Relaxed surfaces of ErPt4In (F-43m)

Miller indices refer to the conventional cell with roughly a = 7.6 Å. A slab's termination, or an adsorbate's site, needn't be the most stable one. Unless it was free, the lattice is the bulk crystal's, which may come from another functional.

A (111) slab (4 Er, 4 In and 16 Pt atoms), relaxed in RPBE with the first 12 atoms held:
24
Lattice="5.4295 0 0 0 9.4042 0 0 0 24.1464" pbc="T T F"
Pt 2.715 0.003 10.412
Pt 1.36 2.349 10.412
Pt 4.069 2.349 10.412
Pt 0 4.706 10.412
Pt 1.354 7.051 10.412
Pt 4.075 7.051 10.412
In 0 0 12.073
In 2.715 4.702 12.073
Pt 2.715 1.567 12.624
Pt 0 6.269 12.624
Er 0 3.135 13.181
Er 2.715 7.837 13.181
In 2.715 1.626 7.614
Pt 0 2.735 8.105
Pt 2.715 8.218 8.109
Er 0 9.33 8.895
Er 2.715 4.682 9.021
Pt 1.365 5.422 14.741
Pt 4.065 5.422 14.741
Pt 0 7.891 14.679
Pt 1.318 0.806 14.761
Pt 4.112 0.806 14.761
Pt 2.715 3.138 14.838
In 0 3.085 16.403

A (111) slab (4 Er, 4 In and 16 Pt atoms), relaxed in RPBE with the first 15 atoms held:
24
Lattice="5.4295 0 0 0 9.4042 0 0 0 24.1464" pbc="T T F"
In 2.715 1.626 6.364
Pt 0 2.735 6.855
Pt 2.715 8.218 6.859
Er 0 9.33 7.645
Er 2.715 4.682 7.771
Pt 2.715 0.003 9.162
Pt 1.36 2.349 9.162
Pt 4.069 2.349 9.162
Pt 0 4.706 9.162
Pt 1.354 7.051 9.162
Pt 4.075 7.051 9.162
In 0 0 10.823
In 2.715 4.702 10.823
Pt 2.715 1.567 11.374
Pt 0 6.269 11.374
Er 0 3.079 11.849
Er 2.715 7.754 12.172
Pt 1.314 0.653 13.468
Pt 4.115 0.653 13.468
Pt 1.364 5.255 13.454
Pt 4.065 5.255 13.454
Pt 0 7.72 13.556
Pt 2.715 2.972 13.696
In 0 2.98 15.09

A (111) slab with H added as an adsorbate (4 Er, 1 H, 4 In and 16 Pt atoms), relaxed in RPBE with the first 13 atoms held:
25
Lattice="5.4295 0 0 0 9.4042 0 0 0 24.1464" pbc="T T F"
In 0 3.085 6.494
Pt 1.318 0.806 8.136
Pt 4.112 0.806 8.136
Pt 2.715 3.138 8.058
Pt 1.365 5.422 8.156
Pt 4.065 5.422 8.156
Pt 0 7.891 8.218
Er 0 3.135 9.715
Er 2.715 7.837 9.715
Pt 2.715 1.567 10.273
Pt 0 6.269 10.273
In 0 0 10.823
In 2.715 4.702 10.823
Pt 2.715 9.236 12.303
Pt 1.368 2.223 12.483
Pt 4.061 2.223 12.483
Pt 0 4.56 12.577
Pt 1.371 6.876 12.577
Pt 4.059 6.876 12.577
Er 2.715 4.573 13.92
Er 0 9.151 14.005
Pt 0 2.53 14.802
Pt 2.715 8.096 14.778
In 2.715 1.481 15.239
H 2.715 8.06 16.377

A (111) slab with H added as an adsorbate (4 Er, 1 H, 4 In and 16 Pt atoms), relaxed in RPBE with the first 15 atoms held:
25
Lattice="5.4295 0 0 0 9.4042 0 0 0 24.1464" pbc="T T F"
In 2.715 1.626 6.364
Pt 0 2.735 6.855
Pt 2.715 8.218 6.859
Er 0 9.33 7.645
Er 2.715 4.682 7.771
Pt 2.715 0.003 9.162
Pt 1.36 2.349 9.162
Pt 4.069 2.349 9.162
Pt 0 4.706 9.162
Pt 1.354 7.051 9.162
Pt 4.075 7.051 9.162
In 0 0 10.823
In 2.715 4.702 10.823
Pt 2.715 1.567 11.374
Pt 0 6.269 11.374
Er 0 3.068 11.846
Er 2.715 7.749 12.191
Pt 1.368 5.242 13.436
Pt 4.061 5.242 13.436
Pt 1.329 0.645 13.476
Pt 4.101 0.645 13.476
Pt 0 7.661 13.625
Pt 2.715 2.968 13.688
H 0 9.143 14.593
In 0 3.151 15.083

A (111) slab (4 Er, 4 In and 16 Pt atoms), relaxed in RPBE with the first 13 atoms held:
24
Lattice="5.4295 0 0 0 9.4042 0 0 0 24.1464" pbc="T T F"
In 0 3.085 6.494
Pt 1.318 0.806 8.136
Pt 4.112 0.806 8.136
Pt 2.715 3.138 8.058
Pt 1.365 5.422 8.156
Pt 4.065 5.422 8.156
Pt 0 7.891 8.218
Er 0 3.135 9.715
Er 2.715 7.837 9.715
Pt 2.715 1.567 10.273
Pt 0 6.269 10.273
In 0 0 10.823
In 2.715 4.702 10.823
Pt 2.715 9.29 12.292
Pt 1.369 2.275 12.487
Pt 4.06 2.275 12.487
Pt 0 4.611 12.571
Pt 1.369 6.925 12.561
Pt 4.06 6.925 12.561
Er 2.715 4.58 13.907
Er 0 9.269 13.979
Pt 2.715 8.253 14.717
Pt 0 2.666 14.796
In 2.715 1.566 15.287

A (111) slab (4 Er, 4 In and 16 Pt atoms), relaxed in RPBE with the first 13 atoms held:
24
Lattice="5.4295 0 0 0 9.4042 0 0 0 24.1464" pbc="T T F"
In 0 3.085 6.494
Pt 1.318 0.806 8.136
Pt 4.112 0.806 8.136
Pt 2.715 3.138 8.058
Pt 1.365 5.422 8.156
Pt 4.065 5.422 8.156
Pt 0 7.891 8.218
Er 0 3.135 9.715
Er 2.715 7.837 9.715
Pt 2.715 1.567 10.273
Pt 0 6.269 10.273
In 0 0 10.823
In 2.715 4.702 10.823
Pt 2.508 9.344 12.32
Pt 4.279 2.084 12.389
Pt 1.581 2.556 12.527
Pt 4.105 7.099 12.522
Pt 5.256 4.634 12.552
Pt 1.41 6.848 12.553
Er 2.774 4.719 13.958
Er 0.014 9.27 14.013
Pt 2.717 8.261 14.717
Pt 5.386 2.7 14.757
In 2.727 1.607 15.233

A (111) slab with C added as an adsorbate (1 C, 4 Er, 4 In and 16 Pt atoms), relaxed in RPBE with the first 15 atoms held:
25
Lattice="5.4295 0 0 0 9.4042 0 0 0 24.1464" pbc="T T F"
In 2.715 1.626 6.364
Pt 0 2.735 6.855
Pt 2.715 8.218 6.859
Er 0 9.33 7.645
Er 2.715 4.682 7.771
Pt 2.715 0.003 9.162
Pt 1.36 2.349 9.162
Pt 4.069 2.349 9.162
Pt 0 4.706 9.162
Pt 1.354 7.051 9.162
Pt 4.075 7.051 9.162
In 0 0 10.823
In 2.715 4.702 10.823
Pt 2.715 1.567 11.374
Pt 0 6.269 11.374
Er 0 3.029 11.886
Er 2.715 7.701 12.081
Pt 1.387 5.181 13.409
Pt 4.042 5.181 13.409
Pt 1.382 0.568 13.554
Pt 4.047 0.568 13.554
Pt 2.715 2.908 13.739
Pt 0 7.486 13.767
C 0 9.181 14.653
In 0 3.379 15.229

A (111) slab with C added as an adsorbate (1 C, 4 Er, 4 In and 16 Pt atoms), relaxed in RPBE with the first 15 atoms held:
25
Lattice="5.4295 0 0 0 9.4042 0 0 0 24.1464" pbc="T T F"
In 2.715 1.626 6.364
Pt 0 2.735 6.855
Pt 2.715 8.218 6.859
Er 0 9.33 7.645
Er 2.715 4.682 7.771
Pt 2.715 0.003 9.162
Pt 1.36 2.349 9.162
Pt 4.069 2.349 9.162
Pt 0 4.706 9.162
Pt 1.354 7.051 9.162
Pt 4.075 7.051 9.162
In 0 0 10.823
In 2.715 4.702 10.823
Pt 2.715 1.567 11.374
Pt 0 6.269 11.374
Er 0 3.08 11.898
Er 2.715 7.726 12.14
Pt 1.329 0.612 13.443
Pt 4.1 0.612 13.443
Pt 1.396 5.256 13.616
Pt 4.033 5.256 13.616
Pt 2.715 2.957 13.667
Pt 0 7.734 13.692
C 0 6.082 14.739
In 0 2.585 15.227

A (111) slab (4 Er, 4 In and 16 Pt atoms), relaxed in RPBE with the first 15 atoms held:
24
Lattice="5.4295 0 0 0 9.4042 0 0 0 24.1464" pbc="T T F"
In 2.715 1.626 6.364
Pt 0 2.735 6.855
Pt 2.715 8.218 6.859
Er 0 9.33 7.645
Er 2.715 4.682 7.771
Pt 2.715 0.003 9.162
Pt 1.36 2.349 9.162
Pt 4.069 2.349 9.162
Pt 0 4.706 9.162
Pt 1.354 7.051 9.162
Pt 4.075 7.051 9.162
In 0 0 10.823
In 2.715 4.702 10.823
Pt 2.715 1.567 11.374
Pt 0 6.269 11.374
Er 0 3.081 11.854
Er 2.715 7.768 12.179
Pt 1.314 0.677 13.473
Pt 4.116 0.677 13.473
Pt 1.365 5.277 13.456
Pt 4.064 5.277 13.456
Pt 0 7.745 13.539
Pt 2.715 2.994 13.68
In 0 3.039 15.082

A (111) slab with CH3 added as an adsorbate (1 C, 4 Er, 3 H, 4 In and 16 Pt atoms), relaxed in RPBE with the first 13 atoms held:
28
Lattice="5.4295 0 0 0 9.4042 0 0 0 24.1464" pbc="T T F"
In 0 3.085 6.494
Pt 1.318 0.806 8.136
Pt 4.112 0.806 8.136
Pt 2.715 3.138 8.058
Pt 1.365 5.422 8.156
Pt 4.065 5.422 8.156
Pt 0 7.891 8.218
Er 0 3.135 9.715
Er 2.715 7.837 9.715
Pt 2.715 1.567 10.273
Pt 0 6.269 10.273
In 0 0 10.823
In 2.715 4.702 10.823
Pt 2.719 9.298 12.372
Pt 1.366 2.276 12.47
Pt 4.061 2.282 12.471
Pt 1.371 6.935 12.543
Pt 4.06 6.932 12.546
Pt 0.003 4.613 12.584
Er 2.715 4.643 13.907
Er 0.001 9.19 13.981
Pt 0.001 2.56 14.795
Pt 2.711 8.047 14.817
In 2.716 1.516 15.181
C 2.701 7.548 16.847
H 1.838 6.893 17.06
H 3.622 6.991 17.092
H 2.64 8.407 17.528

A (111) slab with CH3 added as an adsorbate (1 C, 4 Er, 3 H, 4 In and 16 Pt atoms), relaxed in RPBE with the first 15 atoms held:
28
Lattice="5.4295 0 0 0 9.4042 0 0 0 24.1464" pbc="T T F"
In 2.715 1.626 6.364
Pt 0 2.735 6.855
Pt 2.715 8.218 6.859
Er 0 9.33 7.645
Er 2.715 4.682 7.771
Pt 2.715 0.003 9.162
Pt 1.36 2.349 9.162
Pt 4.069 2.349 9.162
Pt 0 4.706 9.162
Pt 1.354 7.051 9.162
Pt 4.075 7.051 9.162
In 0 0 10.823
In 2.715 4.702 10.823
Pt 2.715 1.567 11.374
Pt 0 6.269 11.374
Er 0 3.032 11.826
Er 2.715 7.691 12.186
Pt 1.31 0.552 13.414
Pt 4.114 0.554 13.418
Pt 1.364 5.141 13.413
Pt 4.064 5.138 13.412
Pt 2.711 2.869 13.736
Pt 5.426 7.576 13.758
In 5.428 2.977 15.057
C 5.422 7.918 15.819
H 5.351 8.962 16.149
H 4.558 7.351 16.199
H 0.929 7.476 16.192

A (100) slab (8 Er, 8 In and 32 Pt atoms), relaxed in r2SCAN with the first 22 atoms held:
48
Lattice="7.5616 0 0 0 7.5616 0 0 0 30.4032" pbc="T T F"
Pt 0.943 0.943 12.363
Pt 2.838 2.838 12.363
Pt 4.723 4.723 12.363
Pt 6.619 6.619 12.363
In 5.671 1.89 13.311
In 1.89 5.671 13.311
Pt 2.838 0.943 14.259
Pt 0.943 2.838 14.259
Pt 6.619 4.723 14.259
Pt 4.723 6.619 14.259
Er 0 0 15.202
Er 3.781 3.781 15.202
Pt 4.723 0.943 16.144
Pt 6.619 2.838 16.144
Pt 0.943 4.723 16.144
Pt 2.838 6.619 16.144
In 1.89 1.89 17.092
In 5.671 5.671 17.092
Pt 6.619 0.943 18.04
Pt 4.723 2.838 18.04
Pt 2.838 4.723 18.04
Pt 0.943 6.619 18.04
Er 0 0 8.14
Pt 4.873 0.653 8.664
Pt 6.908 2.689 8.664
Pt 0.653 4.873 8.664
Pt 2.689 6.908 8.664
In 2.272 2.272 8.934
In 5.29 5.29 8.934
Pt 4.724 2.838 10.331
Pt 2.838 4.724 10.331
Pt 6.58 0.982 10.652
Pt 0.982 6.58 10.652
Er 3.781 0 11.371
Er 0 3.781 11.371
Er 3.781 0 19.032
Er 0 3.781 19.032
Pt 2.799 2.799 19.751
Pt 4.763 4.763 19.751
Pt 0.943 0.943 20.072
Pt 6.619 6.619 20.072
In 6.052 1.509 21.469
In 1.509 6.052 21.469
Pt 3.127 1.092 21.74
Pt 1.092 3.127 21.74
Pt 6.469 4.434 21.74
Pt 4.434 6.469 21.74
Er 3.781 3.781 22.263

A (110) slab (5 Er, 5 In and 20 Pt atoms), relaxed in r2SCAN with the first 12 atoms held:
30
Lattice="5.3468 0 0 0 7.5616 0 0 0 27.3141" pbc="T T F"
Pt 2.673 6.619 11.646
Pt 0 2.838 11.654
Er 0 0 12.987
In 2.673 1.89 12.987
Pt 1.333 4.723 12.987
Pt 4.014 4.723 12.987
Pt 0 2.838 14.32
Pt 2.673 6.619 14.327
Pt 1.34 0.943 15.66
Pt 4.006 0.943 15.66
Er 2.673 3.781 15.66
In 0 5.671 15.66
In 2.673 2.094 7.724
Er 0 7.504 7.951
Pt 1.345 4.759 8.113
Pt 4.002 4.759 8.113
Pt 2.673 6.944 8.714
Pt 0 2.607 8.775
Pt 1.338 0.94 10.402
Pt 4.009 0.94 10.402
Er 2.673 3.788 10.467
In 0 5.645 10.474
Pt 0 2.954 16.926
Pt 2.673 6.566 16.921
Er 0 0.113 18.239
Pt 1.349 4.764 18.36
Pt 3.998 4.764 18.36
Pt 2.673 7.057 19.445
In 2.673 2.219 19.48
Pt 0 2.625 19.504

A (111) slab (8 Er, 8 In and 32 Pt atoms), relaxed in r2SCAN with the first 26 atoms held:
48
Lattice="5.3468 0 0 0 9.261 0 0 0 32.7427" pbc="T T F"
In 0 0 12.006
In 2.673 4.631 12.006
Pt 2.673 1.544 12.547
Pt 0 6.174 12.547
Er 0 3.087 13.097
Er 2.673 7.718 13.097
Pt 1.333 0.77 14.736
Pt 4.014 0.77 14.736
Pt 2.673 3.091 14.736
Pt 1.34 5.4 14.736
Pt 4.006 5.4 14.736
Pt 0 7.722 14.736
In 0 3.087 16.371
In 2.673 7.718 16.371
Pt 0 0 16.913
Pt 2.673 4.631 16.913
Er 2.673 1.544 17.463
Er 0 6.174 17.463
Pt 0 1.548 19.101
Pt 1.333 3.857 19.101
Pt 4.014 3.857 19.101
Pt 2.673 6.178 19.101
Pt 1.34 8.487 19.101
Pt 4.006 8.487 19.101
In 2.673 1.544 20.737
In 0 6.174 20.737
In 2.673 1.531 7.635
Pt 0 2.587 8.065
Pt 2.673 8.127 8.151
Er 2.673 4.5 8.949
Er 0 9.094 8.876
Pt 0 4.507 10.288
Pt 1.349 6.792 10.28
Pt 3.998 6.792 10.28
Pt 1.344 2.206 10.359
Pt 4.003 2.206 10.359
Pt 2.673 9.107 10.567
Pt 0 3.029 21.252
Pt 2.673 7.959 21.316
Er 0 9.242 21.695
Er 2.673 4.517 21.991
Pt 1.349 2.06 23.343
Pt 3.998 2.06 23.343
Pt 1.299 6.793 23.265
Pt 4.048 6.793 23.265
Pt 0 4.486 23.379
Pt 2.673 9.057 23.777
In 0 9.176 24.88

A (211) slab (7 Er, 7 In and 28 Pt atoms), relaxed in r2SCAN with the first 18 atoms held:
42
Lattice="5.3468 0 0 0 13.097 0 0 0 25.3106" pbc="T T F"
Pt 1.333 7.093 10.727
Pt 4.014 7.093 10.727
Er 0 0 11.497
Pt 0 4.916 11.497
In 0 9.823 11.497
Pt 2.673 11.458 11.492
Pt 1.34 2.727 12.271
Pt 4.006 2.727 12.271
Pt 2.673 0.55 13.04
In 2.673 5.457 13.04
Pt 0 7.093 13.036
Er 2.673 8.731 13.04
Pt 1.333 11.458 13.814
Pt 4.014 11.458 13.814
In 0 1.091 14.584
Pt 2.673 2.727 14.579
Er 0 4.366 14.584
Pt 0 9.282 14.584
Pt 1.37 3.024 7.801
Pt 3.977 3.024 7.801
In 0 5.431 8.016
In 2.673 0.562 8.202
Pt 0 0.628 8.471
Pt 2.673 6.547 8.452
Er 0 8.681 8.717
Pt 1.298 11.475 9.23
Pt 4.049 11.475 9.23
Pt 2.673 9.254 9.868
Pt 0 2.723 10.029
Er 2.673 4.216 10.035
Pt 1.348 7.013 15.271
Pt 3.999 7.013 15.271
Er 2.673 0.073 15.977
Pt 2.673 4.973 16.258
Pt 0 11.188 16.333
Pt 1.299 2.792 16.857
Pt 4.048 2.792 16.857
In 2.673 10.265 17.106
Pt 0 0.508 17.196
Er 0 8.558 17.307
Pt 2.673 7.568 17.536
In 0 5.186 17.771

A (111) slab (4 Er, 4 In and 16 Pt atoms), relaxed in r2SCAN with the first 12 atoms held:
24
Lattice="5.3468 0 0 -2.6734 4.6305 0 0 0 31.1071" pbc="T T F"
In 0 0 12.006
Pt 2.673 1.544 12.547
Er 0 3.087 13.097
Pt 1.333 0.77 14.736
Pt 4.014 0.77 14.736
Pt 2.673 3.091 14.736
In 0 3.087 16.371
Pt 0 0 16.913
Er 2.673 1.544 17.463
Pt 0 1.548 19.101
Pt -1.333 3.857 19.101
Pt 1.333 3.857 19.101
In 2.673 1.544 7.781
Pt 0 3.087 8.095
Er 0 0 8.915
Pt 2.673 0 10.356
Pt -1.337 2.315 10.356
Pt 1.337 2.315 10.356
In 2.673 1.544 20.726
Pt 0 3.087 21.234
Er 0 0 21.938
Pt 2.673 0.024 23.333
Pt 1.358 2.303 23.333
Pt 3.989 2.303 23.333

A (110) slab (10 Er, 10 In and 40 Pt atoms), relaxed in r2SCAN with the first 16 atoms held:
60
Lattice="5.3468 0 0 0 15.1232 0 0 0 28.6545" pbc="T T F"
Pt 0 2.838 12.987
Pt 2.673 6.619 12.994
Pt 0 10.4 12.987
Pt 2.673 14.181 12.994
Pt 1.34 0.943 14.327
Pt 4.006 0.943 14.327
Er 2.673 3.781 14.327
In 0 5.671 14.327
Pt 1.34 8.504 14.327
Pt 4.006 8.504 14.327
Er 2.673 11.342 14.327
In 0 13.233 14.327
Pt 0 2.838 15.668
Pt 2.673 6.619 15.66
Pt 0 10.4 15.668
Pt 2.673 14.181 15.66
In 0 5.97 7.829
Pt 2.673 6.4 7.823
Pt 0 3.235 7.861
Pt 1.336 0.993 9.137
Pt 4.011 0.993 9.137
Er 2.673 3.889 9.087
Pt 1.318 8.493 9.145
Pt 4.028 8.493 9.145
In 0 13.37 9.072
Er 2.673 11.257 9.314
Pt 0 10.549 10.144
Pt 2.673 14.069 10.108
Pt 0 2.86 10.401
Pt 2.673 6.603 10.39
Er 0 7.459 11.598
Er 0 0.027 11.74
In 2.673 1.861 11.663
Pt 1.333 4.718 11.714
Pt 4.014 4.718 11.714
Pt 1.332 12.295 11.678
Pt 4.015 12.295 11.678
In 2.673 9.384 11.791
In 2.673 1.848 16.909
Er 0 7.514 16.901
In 2.673 9.518 16.901
Pt 1.326 4.709 16.988
Pt 4.021 4.709 16.988
Pt 1.334 12.309 16.984
Pt 4.012 12.309 16.984
Er 0 15.086 17.086
Pt 0 2.726 18.247
Pt 2.673 14.364 18.264
Pt 2.673 6.462 18.525
Pt 0 10.928 18.853
Pt 1.32 8.634 19.192
Pt 4.027 8.634 19.192
Er 2.673 3.74 19.514
Er 2.673 11.516 19.491
Pt 1.317 0.984 19.767
Pt 4.03 0.984 19.767
In 0 6.009 19.802
In 0 13.321 20.504
Pt 0 3.442 20.71
Pt 2.673 13.932 20.819

A (311) slab (5 Er, 5 In and 20 Pt atoms), relaxed in r2SCAN with the first 11 atoms held:
30
Lattice="5.3468 0 0 -2.6734 8.8667 0 0 0 25.8253" pbc="T T F"
Pt 1.34 2.82 11.063
Pt 4.006 2.82 11.063
Pt 0 7.252 11.057
In 2.673 5.642 11.346
Pt 2.673 0.811 12.2
Er 0 4.836 13.056
Pt 2.673 3.222 13.337
Pt -1.34 7.657 13.343
Pt 1.34 7.657 13.343
In 0 1.612 13.626
Pt 2.673 5.647 14.48
Pt 0.209 0.004 7.895
In 2.853 0.602 7.992
Pt 1.14 7.008 8.715
Pt -0.099 2.364 8.752
Er 2.704 3.952 8.767
Pt -1.606 6.665 8.985
Pt 0.085 4.838 9.876
Er -0.004 0.074 10.719
Er 2.663 0.81 15.26
Pt 4.128 3.433 15.527
Pt 2.676 8.335 15.506
Pt 1.423 3.586 15.715
In -0.079 6.474 15.879
Pt 0.211 1.651 17.106
Er 2.584 5.65 17.401
Pt 1.14 8.443 17.656
Pt -0.202 4.413 17.767
Pt -1.414 8.1 17.786
In 2.928 2.335 18.137

A (331) slab (6 Er, 6 In and 24 Pt atoms), relaxed in r2SCAN with the first 14 atoms held:
36
Lattice="5.3468 0 0 2.6734 11.6532 0 0 0 25.4746" pbc="T T F"
Pt 5.347 3.683 10.896
Er 5.347 8.587 11.109
Pt 2.673 0.002 11.756
Pt 4.014 5.824 11.761
Pt 6.68 5.824 11.761
In 2.673 3.067 12.411
Pt 2.673 7.977 12.63
Er 5.347 1.227 12.844
Pt 5.347 4.295 13.491
Pt 4.006 10.117 13.495
Pt 6.687 10.117 13.495
In 5.347 7.36 14.145
Pt 2.673 0.617 14.365
Er 2.673 5.52 14.579
Er 5.251 0.072 8.033
Pt 5.258 3.542 8.343
Pt 6.371 8.701 8.534
In 5.145 6.274 8.626
Pt 3.697 9.202 8.605
Pt 5.44 11.101 9.082
Er 2.577 4.28 9.479
Pt 2.683 7.136 9.856
Pt 1.185 1.446 9.997
Pt 3.859 1.69 10.014
In 2.648 10.418 10.862
Pt 3.758 2.933 15.152
Pt 2.599 8.545 15.171
Pt 1.07 2.592 15.323
Pt 5.365 4.993 16.052
Er 5.494 9.965 16.22
Pt 4.39 7.314 16.735
Pt 2.771 1.143 16.941
In 5.43 0.548 17.049
Pt 1.726 6.808 16.962
In 2.365 4.05 17.503
Pt 2.915 9.541 17.519
